Relaxed structures: amorphous SiO2/HfO2 with an oxide layer of 75% Dy and 25% V

Each slab has the added oxide between SiO2 below and HfO2 above. Learned potentials melted, quenched and relaxed it. DFT then relaxed only its middle, for up to 12 steps.

A slab (Dy6Hf24O110Si24V2), relaxed in r2SCAN:
166
Lattice="10.5 0 0 0 10.5 0 0 0 30" pbc="T T F"
O 8.393 4.509 5.42
O 8.244 7.063 5.41
O 7.973 9.884 5.495
O 0.347 5.81 5.631
O 7.394 2.097 5.763
O 5.726 4.216 5.895
O 3.001 4.612 5.924
Si 9.213 5.822 5.947
O 9.852 1.128 6.098
Si 7.237 3.66 6.199
Si 8.248 0.815 6.271
O 0.649 3.451 6.342
Si 8.273 8.459 6.252
Si 1.443 4.853 6.435
O 4.195 2.248 6.532
Si 4.308 3.884 6.619
O 9.821 8.393 6.688
Si 0.405 1.994 6.979
O 1.873 1.411 7.229
O 1.326 9.439 7.498
Si 3.43 1.327 7.619
O 9.158 5.789 7.574
O 7.431 8.527 7.667
O 3.8 10.243 7.724
O 7.784 0.582 7.825
O 7.485 3.846 7.812
O 1.698 5.361 7.965
Si 0.031 8.687 8.091
O 4.382 4.26 8.223
O 3.086 7.684 8.286
Si 2.68 9.255 8.346
O 10.147 2.132 8.374
Si 8.338 4.94 8.67
Si 7.905 9.722 8.706
Si 1.965 6.646 8.905
O 0.535 7.417 8.961
O 9.495 9.501 9.035
O 3.798 1.893 9.091
Si 3.392 3.448 9.395
O 1.712 3.383 9.544
Si 0.093 3.04 9.648
O 9.547 4.289 9.586
O 7.446 5.803 9.694
O 2.595 9.56 9.99
O 7.138 9.768 10.104
O 2.506 6.224 10.337
O 3.9 3.915 10.832
O 10.268 2.188 10.978
Si 7.494 6.481 11.159
O 8.474 7.796 11.199
Si 7.946 9.328 11.469
O 6.024 6.97 11.574
Si 2.926 9.355 11.583
O 0.333 6.116 11.724
Si 1.89 6.533 11.795
O 9.114 10.393 11.756
Si 9.167 1.519 11.966
O 7.699 2.148 11.981
O 4.404 8.886 12.011
O 2.002 8.107 12.144
O 8.071 5.45 12.307
O 2.704 0.273 12.356
Si 3.615 4.148 12.405
Si 5.663 8.129 12.68
O 6.876 9.243 12.675
O 2.626 5.433 12.755
O 2.728 2.874 13.022
V 9.706 5.743 13.002
O 5.012 4.308 13.106
Si 3.124 1.329 13.522
O 9.831 1.719 13.456
Dy 6.405 2.807 13.529
O 10.307 4.416 13.772
O 4.707 1.408 13.993
O 9.791 6.996 14.064
O 5.573 7.471 14.135
O 2.358 1.024 14.916
V 9.39 1.731 15.13
Dy 1.583 4.079 15.123
O 7.857 2.603 15.178
O 9.496 0.039 15.445
O 3.306 5.925 15.632
Hf 6.693 6.697 15.703
O 0.252 2.368 15.832
O 3.558 3.307 15.861
O 5.811 4.686 15.868
O 7.932 8.274 15.924
O 4.219 9.739 16.038
Hf 4.177 1.219 16.247
O 1.581 8.447 16.171
Si 4.231 4.742 16.291
Dy 9.986 7.096 16.334
O 8.229 5.593 16.355
Hf 3.488 7.958 16.495
Dy 1.092 0.088 16.606
O 0.602 4.908 16.77
Hf 8.152 9.92 17.045
O 5.492 7.274 17.092
Dy 7.365 3.577 17.332
O 8.556 1.42 17.43
O 5.664 1.775 17.47
O 9.786 9.095 17.723
O 2.933 1.102 17.758
O 4.076 4.933 17.868
O 0.531 1.422 18.316
O 0.314 6.793 18.308
O 6.722 9.845 18.439
O 3.475 8.252 18.451
Hf 0.403 4.857 18.761
O 9.062 3.922 18.853
O 8.009 7.115 19.105
O 6.36 4.614 19.187
Dy 5.893 7.876 19.202
Hf 5.737 0.964 19.433
Hf 9.31 1.663 19.41
O 2.158 3.994 19.378
Hf 2.054 1.814 19.529
Hf 9.797 8 19.558
O 7.34 1.911 19.746
Hf 4.211 4.581 19.755
O 4.462 2.522 20.117
O 9.602 10.173 20.092
O 2.108 10.447 20.191
Hf 7.862 5.318 20.279
Hf 2.891 8.685 20.274
O 9.882 5.913 20.439
O 4.536 6.475 20.383
O 1.147 7.753 20.549
O 4.976 9.693 20.52
O 0.289 2.471 20.569
O 6.948 6.912 21.458
O 9.166 8.148 21.66
O 8.567 4.083 21.81
O 3.512 4.536 21.989
O 3.53 1.157 22.149
O 6.143 1.155 22.098
O 8.85 1.259 22.127
O 6.04 4.602 22.108
O 3.58 8.006 22.113
Hf 9.937 10.066 22.063
O 0.758 4.629 22.332
Hf 0.088 6.625 22.314
Hf 5.02 2.883 22.485
Hf 5.126 6.416 22.515
Hf 10.188 2.827 22.591
O 0.83 0.97 22.656
Hf 4.927 10.096 22.827
O 0.852 8.574 22.862
Hf 7.701 7.838 23.186
O 5.725 8.364 23.316
Hf 7.612 4.53 23.51
O 9.005 6.262 23.522
Hf 2.306 4.632 23.634
O 8.44 9.737 23.625
Hf 7.48 1.216 23.663
Hf 2.405 1.352 23.795
Hf 2.546 7.979 23.771
O 3.653 2.953 24.025
O 6.374 2.968 23.993
O 3.731 6.244 24.034
O 6.575 6.204 24.012
O 8.849 2.886 24.144
O 1.276 6.387 24.076
O 1.175 2.962 24.197
O 3.107 9.934 24.22
O 5.864 0.273 24.402

A slab (Dy6Hf24O110Si24V2), relaxed in r2SCAN:
166
Lattice="10.5 0 0 0 10.5 0 0 0 29" pbc="T T F"
O 4.413 2.258 5.154
O 3.94 5.146 5.204
O 2.058 3.404 5.343
O 4.41 7.723 5.458
O 5.436 10.142 5.546
O 2.868 0.084 5.615
O 1.858 6.798 5.614
Si 3.628 3.621 5.688
O 9.622 7.086 5.662
O 7.02 7.79 5.82
Si 4.308 0.776 5.903
O 0.536 1.276 5.852
Si 3.434 6.524 5.94
O 0.703 9.109 6.033
Si 5.616 8.594 6.109
O 10.113 3.799 6.184
Si 0.883 2.815 6.272
O 7.891 5.193 6.293
Si 0.564 7.515 6.29
Si 8.194 6.815 6.414
Si 1.424 10.497 6.351
O 8.135 2.381 7.005
Si 8.693 3.921 6.957
O 3.928 3.719 7.277
O 4.317 1.161 7.495
O 3.536 6.479 7.55
O 5.439 8.671 7.726
O 1.507 2.741 7.788
O 0.491 7.145 7.887
O 1.609 0.13 7.973
O 6.822 0.281 8.023
O 8.406 7.182 7.994
Si 4.563 2.6 8.232
Si 7.302 1.797 8.289
O 6.127 2.892 8.329
O 8.848 4.271 8.518
Si 1.221 1.483 8.776
Si 9.74 7.282 8.933
Si 6.03 9.64 8.877
O 10.114 1.467 8.971
Si 3.787 6.462 9.153
O 4.029 2.501 9.728
O 7.743 1.906 9.813
O 3.118 5.108 9.77
O 5.339 6.469 9.791
O 9.816 8.611 9.834
O 7.285 9.117 9.797
O 2.997 7.689 9.896
O 4.927 10.088 9.955
Si 8.919 4.611 10.083
O 9.796 6.049 10.063
O 1.765 1.504 10.284
Si 9.255 1.769 10.304
O 7.467 5.016 10.63
Si 8.604 9.381 10.688
O 9.585 3.296 10.818
Si 3.116 2.067 10.981
O 9.191 0.357 11.103
Si 6.077 5.715 11.086
Si 3.404 4.833 11.359
Si 2.866 7.8 11.53
O 4.997 4.602 11.565
Si 4.81 10.137 11.608
O 2.732 3.427 11.802
O 3.786 0.913 11.872
O 8.528 8.547 12.043
O 2.917 6.225 12.089
O 1.486 8.42 12.085
O 4.041 8.761 12.078
Dy 10.189 7.186 12.251
O 6.389 6.603 12.403
O 6.158 10.273 12.404
O 9.97 5.139 12.715
Dy 7.638 9.606 13.862
O 9.646 10.468 13.909
Si 6.657 6.26 14.024
O 9.585 2.899 14.109
V 9.279 4.509 14.117
O 7.548 4.849 14.068
Dy 1 9.604 14.102
O 10.418 7.711 14.293
O 1.866 1.09 14.579
O 7.663 7.43 14.553
O 5.311 6.025 14.84
O 7.221 1.105 14.878
O 3.938 2.898 15.413
O 9.961 5.299 15.515
Dy 9.307 1.313 15.619
Hf 5.681 1.753 15.837
V 2.6 1.802 15.876
O 4.099 0.438 16.006
Hf 9.447 7.732 16.06
O 1.461 3.036 16.243
O 8.204 9.457 16.246
O 0.408 9.503 16.254
O 6.326 3.499 16.489
Dy 4.421 4.922 16.486
O 9.183 3.189 17.007
Hf 0.499 4.657 17.271
O 8.238 6.65 17.307
O 0.284 6.879 17.447
O 2.417 5.364 17.469
O 2.21 0.927 17.6
O 6.151 0.899 17.635
Hf 7.678 4.656 17.594
O 9.43 0.861 17.845
O 4.154 7.607 17.83
O 5.872 5.492 17.925
Dy 4.136 9.803 17.934
Hf 0.598 10.003 18.195
Hf 7.764 9.99 18.179
O 4.16 3.06 18.628
O 9.474 4.801 18.687
O 6.206 8.915 18.729
O 9.417 8.868 18.749
O 0.864 3.252 18.849
O 2.126 8.899 18.756
Hf 2.458 6.885 18.867
Hf 9.426 2.472 19.121
O 7.457 3.319 19.149
Hf 9.449 6.821 19.187
Hf 5.724 7.001 19.184
Hf 2.469 2.135 19.282
Hf 5.842 2.116 19.296
O 4.155 0.739 19.722
O 7.635 0.833 19.753
O 0.681 0.87 19.758
O 4.044 6.09 19.84
O 0.765 6.189 19.82
O 7.578 6.234 19.78
O 2.387 2.063 21.393
O 5.888 2.061 21.391
O 9.389 2.061 21.391
O 2.387 7.314 21.401
O 5.887 7.312 21.396
O 9.392 7.31 21.399
O 2.39 4.788 21.593
O 5.888 4.787 21.592
O 9.391 4.786 21.591
O 2.39 10.036 21.59
O 5.89 10.035 21.588
O 9.394 10.034 21.591
Hf 7.642 0.649 21.875
Hf 0.641 0.65 21.878
Hf 4.14 0.65 21.876
Hf 0.64 5.902 21.885
Hf 4.139 5.902 21.884
Hf 7.641 5.899 21.882
Hf 2.389 3.314 22.979
Hf 5.889 3.312 22.977
Hf 9.39 3.312 22.977
Hf 2.39 8.566 22.983
Hf 5.89 8.565 22.98
Hf 9.392 8.564 22.982
O 4.142 2.019 23.347
O 7.64 2.02 23.345
O 0.637 2.018 23.35
O 0.64 4.459 23.407
O 4.138 4.46 23.407
O 7.64 4.46 23.405
O 0.638 7.269 23.359
O 4.145 7.271 23.356
O 7.637 7.271 23.351
O 0.642 9.711 23.407
O 4.139 9.712 23.403
O 7.642 9.712 23.402

A slab (Dy6Hf24O110Si24V2), relaxed in r2SCAN:
166
Lattice="10.5 0 0 0 10.5 0 0 0 30" pbc="T T F"
O 0.461 9.756 5.46
O 0.655 1.933 5.566
O 9.621 7.134 5.656
O 3.019 0.403 5.893
O 9.746 4.379 5.96
Si 1.363 0.512 6.07
O 8.379 9.39 6.144
Si 9.87 8.713 6.154
Si 10.28 2.947 6.551
Si 9.252 5.818 6.603
O 5.738 10.232 6.573
O 7.651 5.815 7.009
O 3.642 8.702 7.011
Si 4.124 10.233 6.951
O 8.962 2.128 7.089
O 4.944 6.432 7.087
Si 7.14 9.61 7.201
O 2.16 6.698 7.55
O 0.056 8.493 7.607
O 1.25 0.537 7.686
Si 3.674 7.267 7.722
Si 6.43 6.566 7.801
O 0.745 3.134 7.866
O 6.796 8.162 7.864
O 10.139 5.967 7.96
Si 0.728 7.141 8.202
O 7.773 0.113 8.314
O 4.055 0.388 8.444
Si 8.644 1.46 8.54
Si 0.999 1.764 8.723
O 6.143 5.999 9.323
O 3.961 7.389 9.317
O 10.073 1.3 9.356
O 7.826 2.542 9.401
O 2.221 1.82 9.738
O 0.876 7.274 9.805
Si 3.546 0.872 9.881
Si 4.882 6.476 10.302
O 3.889 5.166 10.594
O 4.455 1.849 10.841
Dy 8.034 4.086 10.815
O 3.248 10.05 10.76
O 9.288 5.837 10.858
Si 0.184 6.516 11.056
O 1.243 5.372 11.624
O 5.428 7.096 11.632
Si 2.846 5.022 11.809
O 2.595 3.411 12.145
O 1.031 10.164 12.111
O 9.531 2.835 12.233
Si 3.813 2.278 12.277
O 0.265 7.625 12.285
Si 2.658 10.05 12.275
O 8.973 9.556 12.623
O 7.229 3.658 12.719
Si 10.49 9.163 12.815
O 3.118 0.98 12.952
O 3.27 5.92 13.061
O 3.071 8.748 13.115
O 4.849 3.027 13.217
Si 8.27 2.608 13.312
O 7.692 1.111 13.495
O 6.444 9.282 13.5
Dy 0.543 3.521 13.622
Dy 5.035 7.712 13.655
Si 7.829 10.007 13.711
Dy 1.724 7.039 14.074
O 0.496 9 14.36
Si 4.766 3.851 14.603
O 5.523 5.299 14.592
O 0.172 5.497 14.57
O 9.05 2.969 14.705
O 3.149 3.972 14.925
O 8.084 5.836 15.084
O 8.418 9.617 15.207
O 0.962 2.79 15.674
Si 6.585 5.898 15.742
Si 9.565 5.892 15.726
O 3.099 7.377 15.694
O 4.655 9.599 15.719
O 5.465 2.972 15.756
O 6.145 7.444 15.753
Si 2.417 3.243 16.22
O 9.938 7.351 16.337
Hf 10.481 9.29 16.329
O 3.272 1.914 16.549
V 3.419 8.85 16.508
O 1.997 9.86 16.544
Dy 6.815 9.331 16.682
Dy 9.485 2.598 16.802
O 9.724 0.445 16.959
O 9.612 4.867 16.994
O 6.184 0.893 17.091
O 6.47 5.145 17.125
V 4.976 2.014 17.204
O 2.348 4.323 17.388
O 3.773 8.767 18.206
O 5.271 3.214 18.412
O 8.007 9.389 18.524
O 8.337 1.84 18.62
O 0.553 9.287 18.553
O 4.076 1.06 18.71
O 0.868 1.367 18.804
O 0.837 6.673 18.769
O 7.735 6.772 18.792
Hf 2.415 10.466 18.938
Hf 9.497 5.654 18.952
O 4.26 6.135 18.979
Hf 9.478 0.166 19.078
Hf 6.194 5.25 19.142
Hf 2.353 5.311 19.121
O 0.365 4.223 19.516
O 8.094 4.337 19.51
O 5.842 8.993 20.146
O 2.793 3.682 20.212
Hf 4.44 2.389 20.28
Hf 4.289 7.809 20.265
Hf 0.71 8.009 20.331
Hf 7.643 8.166 20.267
Hf 0.993 2.578 20.388
Hf 7.634 2.576 20.36
O 2.519 9.08 20.384
O 5.905 3.83 20.615
O 9.499 9.226 20.605
O 2.572 1.205 20.77
O 6.112 1.291 20.788
O 9.571 1.549 20.798
O 2.444 6.564 20.815
O 6.078 6.58 20.787
O 9.593 6.625 20.761
O 0.804 2.488 22.448
O 4.301 2.489 22.445
O 7.803 2.49 22.446
O 0.807 7.741 22.442
O 4.304 7.739 22.444
O 7.807 7.741 22.443
O 0.801 5.213 22.642
O 4.304 5.213 22.641
O 7.802 5.212 22.64
O 0.803 10.461 22.642
O 4.303 10.462 22.639
O 7.806 10.464 22.64
Hf 2.553 1.076 22.93
Hf 6.054 1.077 22.928
Hf 9.555 1.078 22.931
Hf 2.553 6.326 22.926
Hf 6.053 6.328 22.927
Hf 9.551 6.326 22.928
Hf 0.802 3.74 24.032
Hf 4.303 3.74 24.03
Hf 7.801 3.74 24.03
Hf 0.804 8.988 24.029
Hf 4.303 8.991 24.028
Hf 7.804 8.991 24.028
O 2.553 2.445 24.403
O 6.053 2.444 24.4
O 9.555 2.446 24.403
O 2.553 7.695 24.397
O 6.056 7.696 24.398
O 9.554 7.695 24.399
O 2.553 4.886 24.453
O 6.053 4.886 24.455
O 9.55 4.886 24.456
O 2.554 10.136 24.456
O 6.053 10.136 24.452
O 9.553 10.137 24.457

A slab (Dy6Hf24O110Si24V2), relaxed in r2SCAN:
166
Lattice="10.5 0 0 0 10.5 0 0 0 30" pbc="T T F"
O 3.448 8.718 5.461
O 0.634 7.739 5.616
O 6.03 9.548 5.591
O 8.596 8.468 5.949
O 4.009 0.845 6.057
O 7.993 0.663 6.222
Si 2.166 7.961 6.187
Si 4.506 9.771 6.172
O 9.42 3.087 6.341
O 9.349 5.873 6.433
O 2.666 6.396 6.413
Si 7.485 9.611 6.364
O 3.148 3.468 6.525
Si 9.773 7.464 6.505
O 10.472 0.589 6.607
Si 9.185 1.55 6.901
Si 3.411 1.947 7.12
Si 9.834 4.478 7.146
Si 2.521 4.906 7.121
O 0.948 4.583 7.295
O 1.863 9.152 7.301
Si 1.078 0.036 7.663
O 2.069 1.305 7.778
O 4.611 9.432 7.77
O 7.209 9.273 7.926
O 10.144 7.732 8.082
O 4.399 2.02 8.417
O 8.902 1.745 8.501
O 3.348 5.159 8.478
O 9.188 4.302 8.635
Si 5.838 8.989 8.725
O 0.243 10.16 9.002
O 5.655 7.423 9.113
Si 10.381 8.636 9.395
Si 9.366 2.938 9.511
Si 3.975 1.929 10.014
O 0.322 2.737 10.099
Si 3.309 4.931 10.059
O 5.947 9.829 10.128
O 1.056 7.814 10.175
O 9.126 8.63 10.438
O 3.363 3.396 10.474
O 1.864 5.331 10.623
Si 5.716 6.763 10.61
O 2.913 0.98 10.709
O 5.441 1.907 10.749
O 8.24 3.083 10.665
O 4.481 5.763 10.778
O 7.116 5.97 10.828
O 9.823 5.822 10.851
Si 0.813 6.443 10.986
Si 8.445 5.824 11.714
Si 6.122 9.462 11.694
O 5.617 7.923 11.773
Dy 1.363 2.254 11.883
Si 8.969 8.674 12.058
Si 5.625 1.767 12.323
Si 8.461 2.917 12.257
O 7.637 9.569 12.295
O 1.046 6.807 12.559
O 5.323 0.089 12.668
O 7.121 2.122 12.748
O 9.789 2.248 12.733
O 8.629 7.165 12.663
O 8.475 4.565 12.754
O 10.355 9.13 12.753
O 4.481 2.594 13.123
Si 1.166 8.293 13.342
O 2.587 8.993 13.262
O 1.357 0.842 13.729
O 1.391 3.845 13.671
O 4.673 5.237 14.162
Si 4.742 3.628 14.425
Dy 0.038 5.561 14.356
Hf 3.962 9.966 14.496
O 0.835 7.667 14.797
O 5.017 8.42 14.829
O 6.16 3.12 14.948
Si 1.896 3.644 15.222
V 1.054 0.722 15.366
O 3.463 3.274 15.368
Hf 4.913 6.484 15.726
O 8.648 5.01 15.753
O 2.367 10.111 15.848
O 4.95 0.426 15.933
O 1.356 5 15.9
O 10.17 0.026 16.036
O 1.194 2.351 15.959
O 6.796 7.251 16.193
V 8.266 6.436 16.631
O 9.46 7.598 16.575
Dy 6.597 9.683 16.56
Dy 7.149 3.208 16.718
O 5.342 4.789 16.819
O 3.535 7.214 16.916
Dy 1.465 8.205 16.86
O 7.821 1.116 16.952
Hf 9.323 0.601 18.234
O 8.239 6.118 18.318
O 8.061 9.274 18.323
O 10.456 2.175 18.416
O 5.713 2.574 18.382
O 0.596 6.754 18.364
O 2.816 9.31 18.443
O 5.466 9.409 18.411
Dy 4.069 0.808 18.528
O 0.163 9.452 18.469
Hf 4.431 4.324 18.626
O 2.954 2.937 18.78
O 5.564 6.228 18.796
Hf 9.403 7.83 18.928
Hf 4.045 7.696 19.033
O 3.099 5.728 19.17
O 7.932 0.87 19.784
Hf 1.23 2.413 19.913
O 7.823 4.092 19.856
Hf 6.724 9.503 20.042
O 2.576 0.794 20.096
Hf 6.928 5.871 20.129
Hf 1.394 6.121 20.086
Hf 1.516 9.605 20.102
Hf 6.751 2.453 20.154
O 7.891 7.705 20.323
O 2.598 7.828 20.448
O 5.419 0.729 20.474
O 5.323 4.222 20.51
O 0.558 4.293 20.475
O 0.103 0.689 20.553
O 0.05 7.793 20.596
O 5.327 8.007 20.598
O 1.291 2.537 22.204
O 6.541 2.526 22.205
O 1.293 6.025 22.198
O 6.542 6.029 22.202
O 1.293 9.528 22.203
O 6.543 9.523 22.204
O 4.016 2.526 22.397
O 9.264 2.531 22.395
O 4.017 6.026 22.395
O 9.267 6.029 22.392
O 4.017 9.525 22.395
O 9.269 9.531 22.397
Hf 5.132 0.775 22.688
Hf 10.381 0.782 22.687
Hf 5.132 4.277 22.687
Hf 10.384 4.28 22.685
Hf 5.135 7.775 22.688
Hf 10.384 7.777 22.683
Hf 2.547 2.528 23.786
Hf 7.798 2.528 23.788
Hf 2.548 6.025 23.783
Hf 7.801 6.026 23.785
Hf 2.549 9.525 23.785
Hf 7.799 9.526 23.786
O 1.255 0.783 24.157
O 3.695 0.774 24.21
O 6.504 0.777 24.158
O 8.945 0.779 24.213
O 1.256 4.283 24.16
O 3.697 4.276 24.211
O 6.507 4.28 24.158
O 8.948 4.278 24.21
O 1.257 7.777 24.154
O 3.697 7.775 24.211
O 6.507 7.778 24.161
O 8.949 7.776 24.207

A slab (Dy6Hf24O110Si24V2), relaxed in r2SCAN:
166
Lattice="10.5 0 0 0 10.5 0 0 0 29" pbc="T T F"
O 0.962 0.732 5.123
O 6.463 9.793 5.069
O 8.982 10.395 5.13
O 8.366 7.775 5.307
O 3.79 0.089 5.351
O 9.45 2.54 5.371
O 7.145 3.904 5.45
Si 7.912 9.303 5.648
Si 9.97 1.032 5.73
O 9.337 5.275 5.68
O 4.889 5.607 5.753
O 4.597 8.189 5.797
Si 5.062 9.721 5.907
Si 2.286 0.317 5.987
O 4.737 3.018 5.993
Si 8.681 3.822 6.018
Si 5.747 4.28 6.185
Si 9.066 6.73 6.362
Si 4.341 6.861 6.658
O 0.046 7.358 6.692
O 1.889 9.407 6.698
O 2.49 1.681 6.86
O 2.732 6.909 7.003
Si 3.699 2.698 7.183
O 9.979 0.842 7.346
Si 1.471 7.931 7.256
O 7.829 9.237 7.282
O 5.452 10.163 7.446
O 8.748 3.639 7.638
O 8.011 6.479 7.621
O 3.157 4.156 7.723
O 6.177 4.528 7.736
O 5.326 6.929 7.968
Si 6.609 5.971 8.342
Si 6.807 9.943 8.336
O 4.516 2.015 8.402
O 0.675 4.201 8.362
O 7.618 0.841 8.684
Si 9.241 0.835 8.778
O 1.161 8.191 8.841
Si 9.725 3.692 8.915
Si 2.17 4.2 9.027
O 9.72 9.979 9.486
O 9.746 2.185 9.577
O 9.321 7.331 9.718
O 6.466 9.177 9.681
Si 10.377 8.537 9.78
Si 4.015 2.042 9.938
O 2.603 2.862 9.888
O 6.979 6.004 9.902
O 9.243 4.696 10.069
O 2.341 5.423 10.085
O 3.668 0.524 10.523
Si 8.532 6.114 10.45
O 5.163 2.599 10.936
O 0.334 8.712 11.305
Dy 5.402 9.471 11.449
Si 2.259 5.331 11.733
Si 2.914 0.236 11.994
O 8.505 6.326 12.013
O 2.84 9.068 11.964
O 6.695 0.664 12.121
O 1.525 0.941 12.127
O 1.431 4.043 12.182
O 3.805 5.379 12.316
O 1.636 6.709 12.346
Si 1.429 8.294 12.376
V 6.117 2.3 12.473
O 7.368 3.311 12.468
Dy 0.274 2.369 12.895
O 4.101 0.477 13.058
O 6.264 8.617 13.151
O 4.671 3.164 13.47
Si 4.378 4.747 13.689
Dy 7.487 6.914 13.688
O 9.582 0.528 13.828
O 0.907 8.876 13.794
Dy 7.222 10.275 14.17
O 5.734 5.423 14.267
O 6.475 1.817 14.388
O 8.771 8.648 14.425
O 0.279 4.189 14.548
Si 10.103 9.605 14.471
O 2.088 2.248 14.662
O 3.149 4.844 14.831
O 8.383 5.376 14.968
Dy 4.326 1.399 15.087
V 1.844 3.775 15.291
Dy 6.883 3.763 15.413
Si 9.706 4.83 15.668
O 5.49 10.156 15.887
O 10.498 9.884 16.018
O 4.999 3.107 16.225
O 9.182 3.44 16.381
O 0.008 6.01 16.412
O 1.459 3.61 16.916
O 6.564 4.775 17.72
O 3.783 1.2 17.822
O 6.356 8.098 17.81
Hf 5.239 9.908 17.82
O 8.944 1.202 17.886
O 6.303 1.26 17.93
O 3.886 8.127 17.935
O 8.964 8.223 17.883
Hf 10.105 9.98 17.919
O 3.959 4.779 18.076
Hf 10.241 2.8 18.17
Hf 5.157 2.955 18.187
Hf 5.238 6.437 18.297
Hf 10.292 6.712 18.268
O 0.935 0.942 18.405
O 9.553 4.77 18.474
O 0.943 8.585 18.582
O 1.484 6.263 19.262
Hf 2.582 1.313 19.429
Hf 7.643 1.191 19.47
O 1.364 3.135 19.478
Hf 2.616 4.667 19.531
Hf 7.805 4.712 19.473
Hf 2.644 8.107 19.464
Hf 7.663 8.254 19.462
O 6.461 9.926 19.579
O 6.615 3.051 19.67
O 6.586 6.415 19.75
O 9.103 2.818 19.925
O 3.881 2.904 19.928
O 3.47 9.972 19.898
O 9.04 9.964 19.898
O 3.925 6.481 19.985
O 9.091 6.636 19.973
O 2.657 1.214 21.615
O 7.91 1.22 21.601
O 2.658 4.704 21.622
O 7.91 4.716 21.601
O 2.66 8.202 21.614
O 7.912 8.214 21.598
O 5.181 1.216 21.798
O 10.435 1.216 21.81
O 5.183 4.714 21.804
O 10.436 4.714 21.813
O 5.184 8.212 21.795
O 10.438 8.217 21.805
Hf 4.063 2.964 22.1
Hf 9.319 2.966 22.093
Hf 4.065 6.462 22.099
Hf 9.321 6.466 22.089
Hf 4.067 9.963 22.092
Hf 9.322 9.966 22.09
Hf 1.403 1.212 23.201
Hf 6.651 1.217 23.183
Hf 1.401 4.711 23.206
Hf 6.654 4.717 23.186
Hf 1.402 8.211 23.199
Hf 6.654 8.216 23.181
O 0.251 2.963 23.63
O 2.694 2.957 23.579
O 5.502 2.966 23.62
O 7.941 2.97 23.558
O 0.25 6.466 23.626
O 2.693 6.461 23.574
O 5.503 6.469 23.62
O 7.942 6.47 23.553
O 0.252 9.964 23.627
O 2.694 9.958 23.562
O 5.503 9.966 23.613
O 7.941 9.967 23.551
